Relaxed structures: PtGa with Sb on 1 of 12 Ga sites

The cell and atoms relaxed within their starting symmetry. The learned potential PET-MAD chose the sites of any additives.

The crystal (Ga11Pt12Sb), relaxed in r2SCAN:
{"group": "P3", "cell": {"a": 6.991, "c": 8.65}, "sites": [["Ga", "1b", "1/3", "2/3", 0.0909], ["Ga", "1c", "2/3", "1/3", 0.763], ["Ga", "3d", 0.1087, 0.7072, 0.6412], ["Ga", "3d", 0.2758, 0.2316, 0.968], ["Ga", "3d", 0.4448, 0.3826, 0.2988], ["Pt", "1a", 0, 0, 0.7476], ["Pt", "1b", "1/3", "2/3", 0.4041], ["Pt", "1c", "2/3", "1/3", 0.0701], ["Pt", "3d", 0.0418, 0.2737, 0.1906], ["Pt", "3d", 0.0649, 0.4343, 0.8661], ["Pt", "3d", 0.4065, 0.1043, 0.5344], ["Sb", "1a", 0, 0, 0.4271]]}
